Relaxed structures: F-43m HfPdSn(110) on R-3m KPrS2(10-14)

4 cells of HfPdSn(110) on 3 of KPrS2(10-14), with [1-10] along [20-2-1]; the film is strained by +0.2% and −1.6% in the plane and +0.6% along its normal. The learned potential PET-MAD placed the film on the substrate, for up to three pairs of terminations. DFT then relaxed up to 6 Å on each side of the interface, with the rest of the substrate held and the rest of the film rigid, and the same atoms of each slab alone.

The interface (40 Hf, 18 K, 40 Pd, 18 Pr, 36 S and 40 Sn atoms), relaxed in r2SCAN+rVV10:
192
Lattice="0 8.7677 0 -12.6218 0 0 0 0 51.84" pbc="T T F"
S -12.62 1.022 6.604
S -8.413 1.022 6.604
S -4.206 1.022 6.604
K -10.515 7.359 6.671
K -6.308 7.359 6.671
K -2.101 7.359 6.671
Pr -10.518 2.86 6.855
Pr -6.311 2.86 6.855
Pr -2.104 2.86 6.855
S -8.415 4.882 6.899
S -4.208 4.882 6.899
S 0 4.882 6.899
S -10.519 3.033 9.662
S -6.312 3.033 9.662
S -2.105 3.033 9.662
K -8.416 0.628 9.777
K -4.209 0.628 9.777
K -0.002 0.628 9.777
Pr -8.417 5.048 9.764
Pr -4.209 5.048 9.764
Pr -0.002 5.048 9.764
S -10.523 7.008 9.924
S -6.316 7.008 9.924
S -2.109 7.008 9.924
S -8.414 5.134 12.69
S -4.207 5.134 12.69
S 0 5.134 12.69
K -10.518 2.711 12.844
K -6.311 2.711 12.844
K -2.104 2.711 12.844
Pr -10.518 7.095 12.844
Pr -6.311 7.095 12.844
Pr -2.104 7.095 12.844
S -8.414 0.288 12.997
S -4.207 0.288 12.997
S 0 0.288 12.997
S -10.518 7.153 15.723
S -6.311 7.153 15.723
S -2.104 7.153 15.723
Pr -8.414 0.346 15.877
Pr -4.207 0.346 15.877
Pr 0 0.346 15.877
K -8.414 4.73 15.877
K -4.207 4.73 15.877
K 0 4.73 15.877
S -10.518 2.307 16.03
S -6.311 2.307 16.03
S -2.104 2.307 16.03
S -8.393 0.42 18.726
K -10.569 6.735 18.687
S -4.212 0.415 18.816
S -0.007 0.434 18.757
Pr -10.55 2.441 18.841
K -6.29 6.767 18.925
Pr -6.329 2.373 18.953
Pr -2.07 2.385 19.009
S -8.322 4.361 18.956
K -2.065 6.756 19.029
S -0.056 4.335 19.14
S -4.216 4.309 19.387
S -10.473 6.42 21.547
S -10.424 2.456 21.559
K -8.584 0.013 21.763
Pr -8.586 4.506 21.817
K -12.375 0.045 22.017
K -4.264 0.05 21.998
S -6.583 2.426 22.14
S -1.93 2.387 22.078
Pr -12.386 4.459 22.188
S -1.947 6.433 22.219
Pr -4.163 4.304 22.296
S -6.428 6.426 22.769
Sn -11.048 2.301 24.703
Hf -7.667 2.298 24.656
Hf -1.514 2.304 24.697
Sn -11.012 6.579 24.714
Hf -1.502 6.58 24.679
Pd -9.357 0.091 24.854
Pd -9.295 4.399 24.856
Hf -7.848 6.589 24.86
Pd -3.024 0.051 24.963
Sn -4.592 2.238 24.955
Pd -3.029 4.455 25.029
Sn -4.548 6.635 25.011
Hf -10.937 0.069 26.967
Sn -7.806 0.083 27.038
Hf -10.945 4.439 27.028
Hf -4.646 0.077 27.081
Sn -1.444 0.061 27.067
Pd -12.541 2.251 27.064
Pd -6.258 2.252 27.101
Sn -7.823 4.418 27.083
Hf -4.67 4.425 27.14
Sn -1.444 4.449 27.125
Pd -12.521 6.643 27.072
Pd -6.256 6.632 27.066
Pd -9.384 0.064 29.287
Pd -3.07 0.063 29.306
Sn -10.985 2.248 29.293
Sn -4.668 2.247 29.332
Hf -1.487 2.249 29.296
Hf -7.82 2.253 29.311
Pd -9.393 4.447 29.313
Pd -3.076 4.446 29.331
Sn -10.978 6.646 29.295
Hf -7.819 6.639 29.301
Sn -4.671 6.645 29.318
Hf -1.481 6.643 29.292
Hf -10.962 0.063 31.547
Sn -7.827 0.062 31.545
Hf -4.651 0.063 31.547
Sn -1.516 0.062 31.545
Pd -12.544 2.254 31.547
Pd -6.233 2.254 31.547
Hf -10.962 4.447 31.547
Sn -7.827 4.446 31.545
Hf -4.651 4.447 31.547
Sn -1.516 4.446 31.545
Pd -12.544 6.638 31.547
Pd -6.233 6.638 31.547
Pd -9.389 0.062 33.788
Pd -3.078 0.062 33.788
Sn -10.983 2.254 33.786
Hf -7.807 2.255 33.788
Sn -4.672 2.254 33.786
Hf -1.496 2.255 33.788
Pd -9.389 4.446 33.788
Pd -3.078 4.446 33.788
Sn -10.983 6.638 33.786
Hf -7.807 6.639 33.788
Sn -4.672 6.638 33.786
Hf -1.496 6.639 33.788
Hf -10.962 0.063 36.028
Sn -7.827 0.062 36.026
Hf -4.651 0.063 36.028
Sn -1.516 0.062 36.026
Pd -12.544 2.254 36.028
Pd -6.233 2.254 36.028
Hf -10.962 4.447 36.028
Sn -7.827 4.446 36.026
Hf -4.651 4.447 36.028
Sn -1.516 4.446 36.026
Pd -12.544 6.638 36.028
Pd -6.233 6.638 36.028
Pd -9.389 0.062 38.269
Pd -3.078 0.062 38.269
Sn -10.983 2.254 38.267
Hf -7.807 2.255 38.269
Sn -4.672 2.254 38.267
Hf -1.496 2.255 38.269
Pd -9.389 4.446 38.269
Pd -3.078 4.446 38.269
Sn -10.983 6.638 38.267
Hf -7.807 6.639 38.269
Sn -4.672 6.638 38.267
Hf -1.496 6.639 38.269
Hf -10.962 0.063 40.509
Sn -7.827 0.062 40.507
Hf -4.651 0.063 40.509
Sn -1.516 0.062 40.507
Pd -12.544 2.254 40.509
Pd -6.233 2.254 40.509
Hf -10.962 4.447 40.509
Sn -7.827 4.446 40.507
Hf -4.651 4.447 40.509
Sn -1.516 4.446 40.507
Pd -12.544 6.638 40.509
Pd -6.233 6.638 40.509
Pd -9.382 0.064 42.724
Pd -3.071 0.064 42.724
Sn -10.967 2.258 42.74
Sn -4.657 2.258 42.74
Pd -9.382 4.447 42.724
Pd -3.071 4.447 42.724
Sn -10.967 6.641 42.74
Sn -4.657 6.641 42.74
Hf -7.802 2.256 42.799
Hf -1.491 2.256 42.799
Hf -7.802 6.64 42.799
Hf -1.491 6.64 42.799
Hf -10.98 0.07 44.885
Hf -4.669 0.07 44.885
Pd -12.56 2.262 44.907
Pd -6.249 2.262 44.907
Hf -10.98 4.454 44.885
Hf -4.669 4.454 44.885
Pd -12.56 6.646 44.907
Pd -6.249 6.646 44.907
Sn -7.929 0.065 45.199
Sn -1.618 0.065 45.199
Sn -7.929 4.449 45.199
Sn -1.618 4.449 45.199

The strained slab of F-43m HfPdSn(110) alone (40 Hf, 40 Pd and 40 Sn atoms), relaxed in r2SCAN+rVV10:
120
Lattice="0 8.7677 0 -12.6218 0 0 0 0 33.6" pbc="T T F"
Sn -11.09 2.278 6.513
Sn -4.779 2.278 6.513
Sn -11.09 6.662 6.513
Sn -4.779 6.662 6.513
Pd -9.363 0.087 6.811
Pd -3.052 0.087 6.811
Hf -7.813 2.278 6.813
Hf -1.502 2.278 6.813
Pd -9.363 4.471 6.811
Pd -3.052 4.471 6.811
Hf -7.813 6.662 6.813
Hf -1.502 6.662 6.813
Hf -10.933 0.084 8.91
Hf -4.622 0.084 8.91
Hf -10.933 4.468 8.91
Hf -4.622 4.468 8.91
Sn -7.791 0.084 8.979
Sn -1.48 0.084 8.979
Pd -12.55 2.276 8.964
Pd -6.239 2.276 8.964
Sn -7.791 4.468 8.979
Sn -1.48 4.468 8.979
Pd -12.55 6.66 8.964
Pd -6.239 6.66 8.964
Pd -9.367 0.083 11.196
Pd -3.056 0.083 11.196
Sn -10.964 2.275 11.187
Hf -7.791 2.275 11.2
Sn -4.653 2.275 11.187
Hf -1.48 2.275 11.2
Pd -9.367 4.467 11.196
Pd -3.056 4.467 11.196
Sn -10.964 6.659 11.187
Hf -7.791 6.659 11.2
Sn -4.653 6.659 11.187
Hf -1.48 6.659 11.2
Hf -10.944 0.083 13.434
Sn -7.809 0.082 13.432
Hf -4.633 0.083 13.434
Sn -1.498 0.082 13.432
Pd -12.526 2.274 13.434
Pd -6.215 2.274 13.434
Hf -10.944 4.467 13.434
Sn -7.809 4.465 13.432
Hf -4.633 4.467 13.434
Sn -1.498 4.465 13.432
Pd -12.526 6.658 13.434
Pd -6.215 6.658 13.434
Pd -9.37 0.082 15.675
Pd -3.06 0.082 15.675
Sn -10.964 2.273 15.672
Hf -7.788 2.275 15.675
Sn -4.653 2.273 15.672
Hf -1.478 2.275 15.675
Pd -9.37 4.466 15.675
Pd -3.06 4.466 15.675
Sn -10.964 6.657 15.672
Hf -7.788 6.659 15.675
Sn -4.653 6.657 15.672
Hf -1.478 6.659 15.675
Hf -10.944 0.083 17.915
Sn -7.809 0.082 17.913
Hf -4.633 0.083 17.915
Sn -1.498 0.082 17.913
Pd -12.526 2.274 17.915
Pd -6.215 2.274 17.915
Hf -10.944 4.467 17.915
Sn -7.809 4.465 17.913
Hf -4.633 4.467 17.915
Sn -1.498 4.465 17.913
Pd -12.526 6.658 17.915
Pd -6.215 6.658 17.915
Pd -9.37 0.082 20.155
Pd -3.06 0.082 20.155
Sn -10.964 2.273 20.153
Hf -7.788 2.275 20.155
Sn -4.653 2.273 20.153
Hf -1.478 2.275 20.155
Pd -9.37 4.466 20.155
Pd -3.06 4.466 20.155
Sn -10.964 6.657 20.153
Hf -7.788 6.659 20.155
Sn -4.653 6.657 20.153
Hf -1.478 6.659 20.155
Hf -10.944 0.083 22.396
Sn -7.809 0.082 22.394
Hf -4.633 0.083 22.396
Sn -1.498 0.082 22.394
Pd -12.526 2.274 22.396
Pd -6.215 2.274 22.396
Hf -10.944 4.467 22.396
Sn -7.809 4.465 22.394
Hf -4.633 4.467 22.396
Sn -1.498 4.465 22.394
Pd -12.526 6.658 22.396
Pd -6.215 6.658 22.396
Pd -9.363 0.083 24.61
Pd -3.053 0.083 24.61
Sn -10.949 2.277 24.626
Sn -4.638 2.277 24.626
Pd -9.363 4.467 24.61
Pd -3.053 4.467 24.61
Sn -10.949 6.661 24.626
Sn -4.638 6.661 24.626
Hf -7.784 2.276 24.685
Hf -1.473 2.276 24.685
Hf -7.784 6.66 24.685
Hf -1.473 6.66 24.685
Hf -10.962 0.089 26.772
Hf -4.651 0.089 26.772
Pd -12.541 2.281 26.793
Pd -6.23 2.281 26.793
Hf -10.962 4.473 26.772
Hf -4.651 4.473 26.772
Pd -12.541 6.665 26.793
Pd -6.23 6.665 26.793
Sn -7.91 0.085 27.086
Sn -1.599 0.085 27.086
Sn -7.91 4.469 27.086
Sn -1.599 4.469 27.086
